Relaxed point defects in ZrSc2Ge3 (Pnma)

Each is one defect in a periodic cell, named by the atoms that it adds and removes. Nearby atoms may have rearranged, and its site needn't be the most stable one. Unless it was free, the lattice is the bulk crystal's, which may come from another functional.

One Sc vacancy (Ge48Sc31Zr16), relaxed in r2SCAN:
95
Lattice="7.3386 0 10.8467 -7.3386 0 10.8467 -7.3386 -11.4096 0" pbc="T T T"
Ge -4.055 -6.594 0.784
Ge -7.679 -10.47 1.877
Sc -2.328 -4.737 2.017
Sc -4.995 -10.438 3.395
Sc -4.991 -6.666 3.364
Ge -7.036 -8.543 3.508
Ge 0.331 -0.933 3.549
Ge -3.349 -8.55 4.608
Ge -3.333 -4.769 4.57
Ge -3.338 -0.942 4.588
Sc -8.663 -10.449 4.741
Sc -1.314 -6.667 4.737
Zr -1.331 -2.856 4.745
Zr -6.012 -8.546 6.084
Sc -6.027 -4.735 6.095
Sc 1.317 -0.972 6.116
Ge -4.005 -6.633 6.242
Ge -3.993 -2.857 6.222
Ge -4.007 -10.468 6.26
Ge -7.671 -10.475 7.306
Ge -7.676 -6.637 7.294
Ge -0.328 -6.617 7.316
Ge -0.32 -2.877 7.335
Sc -2.353 -4.738 7.45
Zr -9.679 -8.553 7.468
Zr -2.328 -8.542 7.462
Sc -2.341 -0.977 7.457
Sc -4.987 -10.45 8.825
Sc -12.326 -10.439 8.823
Sc -4.983 -6.671 8.814
Zr -4.997 -2.851 8.802
Zr 2.344 -2.856 8.804
Ge -7.01 -8.56 8.937
Ge 0.328 -8.537 8.963
Ge -6.989 -4.77 8.958
Ge 0.354 -4.75 9.049
Ge 0.337 -0.955 8.988
Ge -3.343 -8.561 10.035
Ge -3.335 -4.768 10.019
Ge 4.017 -0.953 10.042
Ge -3.336 -0.928 10.01
Ge -10.674 -8.544 10.06
Sc -8.649 -10.449 10.164
Sc -1.313 -10.44 10.161
Sc -8.646 -6.664 10.16
Sc -1.321 -6.657 10.173
Zr -8.654 -2.861 10.169
Zr -1.346 -2.852 10.167
Zr -6.005 -8.571 11.52
Zr 1.336 -8.551 11.525
Sc -6.018 -4.741 11.532
Sc -6.02 -0.957 11.53
Sc 1.326 -0.972 11.532
Ge 3.27 -2.93 11.611
Ge -11.336 -10.473 11.689
Ge -3.997 -10.481 11.69
Ge -4.012 -6.647 11.682
Ge -4.001 -2.848 11.658
Ge -7.675 -10.485 12.729
Ge -7.671 -6.649 12.718
Ge -0.266 -6.596 12.722
Ge -0.233 -2.929 12.723
Ge -7.658 -2.847 12.741
Zr -9.675 -8.554 12.88
Zr -2.337 -8.55 12.886
Sc -2.372 -4.738 12.889
Sc -2.34 -0.987 12.879
Sc 4.983 -0.985 12.866
Sc -4.996 -10.454 14.245
Sc -4.994 -6.677 14.247
Zr -5.003 -2.848 14.238
Zr 2.336 -2.847 14.22
Ge -7.015 -8.564 14.374
Ge -7.003 -4.769 14.389
Ge 0.327 -4.764 14.375
Ge 0.312 -0.953 14.383
Ge -3.347 -4.77 15.442
Ge -3.337 -0.927 15.433
Ge -3.349 -8.564 15.456
Sc -8.659 -10.443 15.589
Sc -1.329 -6.666 15.586
Zr -1.342 -2.861 15.596
Sc 1.314 -0.976 16.94
Zr -6.011 -8.548 16.956
Sc -6.018 -4.739 16.95
Ge -4.007 -10.474 17.107
Ge -4.007 -6.642 17.109
Ge -3.993 -2.848 17.084
Ge -7.674 -10.471 18.154
Ge -0.326 -2.853 18.167
Sc -2.35 -4.738 18.3
Sc -2.36 -0.968 18.311
Sc -4.984 -6.653 19.679
Ge 0.341 -0.933 19.809
Ge -3.334 -4.762 20.861

One Zr vacancy (Ge48Sc32Zr15), relaxed in r2SCAN:
95
Lattice="7.3386 0 10.8467 -7.3386 0 10.8467 -7.3386 -11.4096 0" pbc="T T T"
Ge -4.071 -6.732 0.771
Ge -7.592 -10.385 1.866
Sc -2.344 -4.752 2.021
Sc -5 -10.439 3.362
Sc -5 -6.676 3.362
Ge -7.04 -8.557 3.515
Ge 0.3 -0.918 3.532
Ge -3.345 -8.557 4.581
Ge -3.34 -4.781 4.58
Ge -3.336 -0.946 4.592
Sc -8.673 -10.43 4.744
Sc -1.314 -6.676 4.73
Zr -1.335 -2.863 4.758
Zr -6.016 -8.557 6.091
Sc -6.031 -4.747 6.091
Sc 1.308 -0.957 6.091
Ge -4.009 -10.467 6.236
Ge -4.009 -6.647 6.236
Ge -3.994 -2.858 6.239
Ge -7.679 -10.474 7.297
Ge -0.336 -6.658 7.305
Ge -7.679 -6.641 7.297
Ge -0.324 -2.856 7.335
Zr -2.347 -8.557 7.445
Zr -9.672 -8.557 7.469
Sc -2.348 -4.75 7.457
Sc -2.358 -0.962 7.471
Sc -12.321 -10.434 8.828
Sc -4.982 -10.445 8.81
Sc -4.982 -6.669 8.81
Zr 2.338 -2.86 8.818
Zr -5 -2.845 8.818
Ge -6.994 -8.557 8.935
Ge 0.314 -8.557 8.935
Ge -6.995 -4.764 8.966
Ge 0.345 -4.802 9.003
Ge 0.344 -0.941 8.966
Ge -10.667 -8.557 10.036
Ge -3.347 -8.557 10.033
Ge -3.332 -4.761 10.012
Ge 4.006 -0.944 10.012
Ge -3.319 -0.92 10.054
Sc -8.638 -10.436 10.167
Sc -1.33 -10.433 10.169
Sc -8.638 -6.679 10.167
Sc -1.33 -6.681 10.169
Zr -1.32 -2.86 10.173
Zr -8.659 -2.845 10.173
Zr -6.004 -8.557 11.521
Sc 1.327 -4.752 11.546
Sc -6.014 -4.722 11.534
Sc -6.011 -0.952 11.546
Sc 1.325 -0.982 11.534
Ge -11.41 -10.383 11.618
Ge -4.01 -10.48 11.678
Ge -4.01 -6.634 11.678
Ge 3.352 -2.867 11.671
Ge -3.987 -2.838 11.671
Ge -7.659 -10.488 12.718
Ge -0.253 -6.73 12.712
Ge -7.659 -6.627 12.718
Ge -0.326 -2.867 12.754
Ge -7.665 -2.838 12.754
Zr -9.628 -8.557 12.878
Zr -2.391 -8.557 12.91
Sc -2.348 -4.756 12.88
Sc -2.344 -0.952 12.868
Sc 4.99 -0.949 12.88
Sc -4.994 -10.452 14.247
Sc -4.994 -6.663 14.247
Zr 2.328 -2.865 14.241
Zr -5.011 -2.84 14.241
Ge -7.011 -8.557 14.363
Ge -7 -4.762 14.406
Ge 0.3 -4.787 14.378
Ge 0.339 -0.943 14.406
Ge -3.336 -4.759 15.438
Ge -3.34 -0.924 15.427
Ge -3.368 -8.557 15.473
Sc -8.653 -10.439 15.576
Sc -1.335 -6.685 15.59
Zr -1.335 -2.841 15.605
Zr -6.014 -8.557 16.931
Sc -6.017 -4.747 16.974
Sc 1.322 -0.958 16.974
Ge -4.006 -10.473 17.11
Ge -4.006 -6.642 17.11
Ge -3.994 -2.847 17.086
Ge -7.674 -10.456 18.152
Ge -0.324 -2.849 18.182
Sc -2.358 -4.743 18.318
Sc -2.348 -0.955 18.304
Sc -4.983 -6.68 19.675
Ge 0.345 -0.903 19.85
Ge -3.319 -4.784 20.9

One Ge vacancy (Ge47Sc32Zr16, net moment 0.4 μB), relaxed in r2SCAN:
95
Lattice="7.3386 0 10.8467 -7.3386 0 10.8467 -7.3386 -11.4096 0" pbc="T T T"
Ge -4.016 -6.643 0.834
Ge -7.682 -10.495 1.855
Sc -2.365 -4.742 2.028
Sc -4.992 -10.443 3.386
Sc -5.019 -6.695 3.393
Ge -7.017 -8.56 3.508
Ge 0.329 -0.941 3.545
Ge -3.352 -8.552 4.612
Ge -3.396 -4.762 4.574
Ge -3.339 -0.937 4.577
Sc -8.661 -10.438 4.73
Sc -1.336 -6.662 4.738
Zr -1.342 -2.86 4.749
Zr -6.008 -8.546 6.089
Sc -6.012 -4.718 6.099
Sc 1.318 -0.971 6.105
Ge -3.985 -2.846 6.245
Ge -4.01 -10.475 6.252
Ge -4.011 -6.637 6.26
Ge -7.675 -10.473 7.296
Ge -7.664 -6.63 7.288
Ge -0.339 -6.639 7.305
Ge -0.327 -2.855 7.333
Zr -9.672 -8.552 7.446
Sc -2.347 -0.961 7.449
Zr -2.34 -8.556 7.453
Sc -2.357 -4.74 7.456
Sc -12.323 -10.448 8.82
Sc -4.99 -10.442 8.82
Sc -4.984 -6.666 8.825
Zr -4.993 -2.854 8.82
Zr 2.341 -2.855 8.812
Ge -7.013 -8.55 8.94
Ge 0.326 -8.559 8.941
Ge -6.999 -4.768 8.966
Ge 0.337 -4.77 8.984
Ge 0.337 -0.936 8.967
Ge -10.685 -8.557 10.031
Ge -3.34 -8.557 10.033
Ge -3.321 -4.768 10.021
Ge -3.323 -0.939 10.015
Ge 4.001 -0.938 10.008
Sc -8.659 -10.439 10.156
Sc -1.322 -10.45 10.152
Sc -8.663 -6.667 10.16
Sc -1.3 -6.678 10.206
Zr -8.673 -2.853 10.173
Zr -1.313 -2.852 10.21
Zr -6.01 -8.553 11.52
Zr 1.31 -8.557 11.526
Sc -6.02 -4.738 11.53
Sc -6.023 -0.976 11.534
Sc 1.288 -0.979 11.541
Sc 1.304 -4.741 11.561
Ge -11.344 -10.478 11.671
Ge -4.009 -10.473 11.673
Ge -3.998 -6.642 11.689
Ge -3.988 -2.851 11.67
Ge 3.335 -2.853 11.662
Ge -7.676 -10.456 12.713
Ge -7.68 -6.63 12.723
Ge -7.672 -2.862 12.747
Ge -0.294 -6.597 12.844
Zr -9.678 -8.553 12.88
Zr -2.315 -8.556 12.872
Sc -2.335 -4.739 12.873
Ge -0.284 -2.931 12.875
Sc -2.318 -0.972 12.862
Sc 4.988 -0.969 12.868
Sc -4.997 -10.442 14.238
Sc -4.992 -6.664 14.248
Zr -5.009 -2.857 14.241
Zr 2.325 -2.816 14.249
Ge -7.018 -8.548 14.365
Ge -7.01 -4.771 14.401
Ge 0.326 -0.931 14.383
Ge -3.346 -8.556 15.448
Ge -3.277 -4.762 15.411
Ge -3.327 -0.938 15.429
Sc -8.658 -10.439 15.579
Sc -1.307 -6.707 15.576
Zr -1.32 -2.803 15.599
Zr -6.004 -8.551 16.94
Sc 1.318 -0.975 16.943
Sc -6.02 -4.739 16.955
Ge -4.009 -10.474 17.101
Ge -3.994 -6.63 17.093
Ge -3.99 -2.858 17.076
Ge -7.673 -10.472 18.144
Ge -0.316 -2.848 18.177
Sc -2.342 -4.734 18.287
Sc -2.35 -0.967 18.29
Sc -4.984 -6.669 19.667
Ge 0.339 -0.937 19.817
Ge -3.335 -4.768 20.86
